Relaxed surfaces of Y6RuO12 (R-3)

Miller indices refer to the conventional cell with roughly a = 9.8 Å, c = 9.4 Å. A slab's termination, or an adsorbate's site, needn't be the most stable one. Unless it was free, the lattice is the bulk crystal's, which may come from another functional.

A (0001) slab with O added as an adsorbate (O37Ru3Y18, net moment 6 μB), relaxed in RPBE with the first 35 atoms held:
58
Lattice="-4.9366 8.5535 0 -9.8761 0 0 0 0 23.7234" pbc="T T F"
O -1.238 1.181 6.489
O -5.553 6.969 6.521
O -8.372 0.383 6.577
O -8.666 4.086 6.735
O -11.847 5.409 6.814
O -9.117 7.511 6.893
Y -10.715 3.532 7.325
Y -7.685 5.924 7.286
Y -11.298 7.435 7.419
Ru -5.016 8.534 7.372
Y -3.46 0.913 7.717
Y -7.361 2.495 7.744
Y -4.042 5.129 7.726
O -5.726 1.021 7.906
O -2.976 3.073 7.984
O -6.151 4.43 7.97
O -9.394 1.758 8.535
O -13.612 7.243 8.526
O -6.37 8.307 8.699
O -10.555 4.188 9.518
O -8.19 5.947 9.526
O -10.926 7.08 9.607
O -3.648 1.133 9.909
O -4.151 4.775 9.94
O -6.982 2.565 9.957
Y -2.673 3.199 10.311
Y -6.407 4.651 10.424
Y -5.754 0.707 10.457
Ru -9.875 5.703 10.612
Y -9.06 2.145 10.766
Y -13.344 6.754 10.799
Y -7.201 8.206 10.912
O -7.832 0.286 11.266
O -1.29 1.719 11.314
O -5.724 6.63 11.283
O -8.831 4.326 11.62
O -11.558 5.467 11.703
O -9.223 7.27 11.673
O -3.487 3.097 12.516
O -5.443 1.128 12.664
O -6.119 4.165 12.705
O -9.102 1.83 13.311
O -13.598 6.964 13.263
O -6.901 8.352 13.283
Y -7.5 0.356 13.473
Y -1.509 1.966 13.516
Y -5.824 6.298 13.537
Ru -4.866 2.953 13.836
Y -9.136 8.161 13.837
Y -8.42 3.881 13.878
Y -11.991 5.516 13.94
O -8.173 6.068 14.025
O -10.62 3.889 14.376
O -11.081 7.389 14.486
O -6.416 2.428 14.643
O -3.69 1.713 14.721
O -4.297 4.468 14.688
O -7.347 5.535 15.158

A (0001) slab with O added as an adsorbate (O37Ru3Y18, net moment 5.2 μB), relaxed in RPBE with the first 35 atoms held:
58
Lattice="-4.9366 8.5535 0 -9.8761 0 0 0 0 23.7234" pbc="T T F"
O -1.238 1.181 6.489
O -5.553 6.969 6.521
O -8.372 0.383 6.577
O -8.666 4.086 6.735
O -11.847 5.409 6.814
O -9.117 7.511 6.893
Y -10.715 3.532 7.325
Y -7.685 5.924 7.286
Y -11.298 7.435 7.419
Ru -5.016 8.534 7.372
Y -3.46 0.913 7.717
Y -7.361 2.495 7.744
Y -4.042 5.129 7.726
O -5.726 1.021 7.906
O -2.976 3.073 7.984
O -6.151 4.43 7.97
O -9.394 1.758 8.535
O -13.612 7.243 8.526
O -6.37 8.307 8.699
O -10.555 4.188 9.518
O -8.19 5.947 9.526
O -10.926 7.08 9.607
O -3.648 1.133 9.909
O -4.151 4.775 9.94
O -6.982 2.565 9.957
Y -2.673 3.199 10.311
Y -6.407 4.651 10.424
Y -5.754 0.707 10.457
Ru -9.875 5.703 10.612
Y -9.06 2.145 10.766
Y -13.344 6.754 10.799
Y -7.201 8.206 10.912
O -7.832 0.286 11.266
O -1.29 1.719 11.314
O -5.724 6.63 11.283
O -8.813 4.326 11.621
O -11.576 5.422 11.69
O -9.221 7.23 11.688
O -6.112 4.169 12.647
O -5.403 1.118 12.791
O -3.49 3.058 12.759
O -13.59 6.985 13.209
O -6.9 8.298 13.183
O -9.078 1.815 13.299
Y -7.434 0.345 13.49
Y -1.41 1.88 13.523
Y -5.836 6.327 13.496
Y -8.503 3.959 13.824
Ru -5.018 3.067 13.909
Y -12.126 5.44 13.932
Y -9.049 7.785 13.898
O -10.644 3.88 14.334
O -7.897 5.964 14.396
O -11.104 7.258 14.473
O -6.582 2.52 14.651
O -4.529 4.692 14.708
O -3.224 1.121 15.082
O -3.885 2.317 15.305

A (0001) slab with CO added as an adsorbate (CO37Ru3Y18, net moment 7.7 μB), relaxed in RPBE with the first 35 atoms held:
59
Lattice="-4.9366 8.5535 0 -9.8761 0 0 0 0 23.7234" pbc="T T F"
O -1.238 1.181 6.489
O -5.553 6.969 6.521
O -8.372 0.383 6.577
O -8.666 4.086 6.735
O -11.847 5.409 6.814
O -9.117 7.511 6.893
Y -10.715 3.532 7.325
Y -7.685 5.924 7.286
Y -11.298 7.435 7.419
Ru -5.016 8.534 7.372
Y -3.46 0.913 7.717
Y -7.361 2.495 7.744
Y -4.042 5.129 7.726
O -5.726 1.021 7.906
O -2.976 3.073 7.984
O -6.151 4.43 7.97
O -9.394 1.758 8.535
O -13.612 7.243 8.526
O -6.37 8.307 8.699
O -10.555 4.188 9.518
O -8.19 5.947 9.526
O -10.926 7.08 9.607
O -3.648 1.133 9.909
O -4.151 4.775 9.94
O -6.982 2.565 9.957
Y -2.673 3.199 10.311
Y -6.407 4.651 10.424
Y -5.754 0.707 10.457
Ru -9.875 5.703 10.612
Y -9.06 2.145 10.766
Y -13.344 6.754 10.799
Y -7.201 8.206 10.912
O -7.832 0.286 11.266
O -1.29 1.719 11.314
O -5.724 6.63 11.283
O -8.843 4.339 11.639
O -11.57 5.501 11.701
O -9.219 7.265 11.761
O -3.299 3.31 12.603
O -5.43 1.184 12.652
O -6.248 4.054 12.781
O -9.079 1.895 13.325
O -6.848 8.313 13.267
O -13.498 6.994 13.415
Y -7.536 0.437 13.455
Y -1.484 1.926 13.516
Y -5.835 6.225 13.564
Ru -4.866 2.817 13.739
Y -8.552 4.05 13.826
Y -12.405 5.077 13.781
Y -8.92 7.976 13.915
O -10.682 3.955 14.368
O -7.925 6.054 14.422
O -3.595 1.629 14.596
O -4.494 4.473 14.68
O -6.458 2.099 15.002
O -10.932 8.421 15.18
C -6.08 1.048 15.853
O -5.927 1.195 17.045

A (0001) slab with CO added as an adsorbate (CO37Ru3Y18, net moment 7.7 μB), relaxed in RPBE with the first 35 atoms held:
59
Lattice="-4.9366 8.5535 0 -9.8761 0 0 0 0 23.7234" pbc="T T F"
O -1.238 1.181 6.489
O -5.553 6.969 6.521
O -8.372 0.383 6.577
O -8.666 4.086 6.735
O -11.847 5.409 6.814
O -9.117 7.511 6.893
Y -10.715 3.532 7.325
Y -7.685 5.924 7.286
Y -11.298 7.435 7.419
Ru -5.016 8.534 7.372
Y -3.46 0.913 7.717
Y -7.361 2.495 7.744
Y -4.042 5.129 7.726
O -5.726 1.021 7.906
O -2.976 3.073 7.984
O -6.151 4.43 7.97
O -9.394 1.758 8.535
O -13.612 7.243 8.526
O -6.37 8.307 8.699
O -10.555 4.188 9.518
O -8.19 5.947 9.526
O -10.926 7.08 9.607
O -3.648 1.133 9.909
O -4.151 4.775 9.94
O -6.982 2.565 9.957
Y -2.673 3.199 10.311
Y -6.407 4.651 10.424
Y -5.754 0.707 10.457
Ru -9.875 5.703 10.612
Y -9.06 2.145 10.766
Y -13.344 6.754 10.799
Y -7.201 8.206 10.912
O -7.832 0.286 11.266
O -1.29 1.719 11.314
O -5.724 6.63 11.283
O -8.779 4.334 11.643
O -11.559 5.496 11.706
O -9.192 7.242 11.727
O -5.389 1.149 12.678
O -3.326 3.208 12.704
O -6.037 4.197 12.733
O -9.124 1.803 13.252
O -6.956 8.368 13.285
O -13.654 6.931 13.401
Y -7.482 0.361 13.536
Y -1.451 1.974 13.486
Y -5.882 6.417 13.486
Ru -5.038 2.802 13.656
Y -8.417 3.88 13.876
Y -12.052 5.404 13.903
Y -9.044 7.704 13.916
O -10.575 3.893 14.364
O -7.882 5.957 14.422
O -11.09 7.289 14.425
O -6.679 2.41 14.605
O -3.786 1.812 15.049
O -4.176 4.014 15.185
C -3.624 2.94 15.822
O -3.033 2.973 16.88
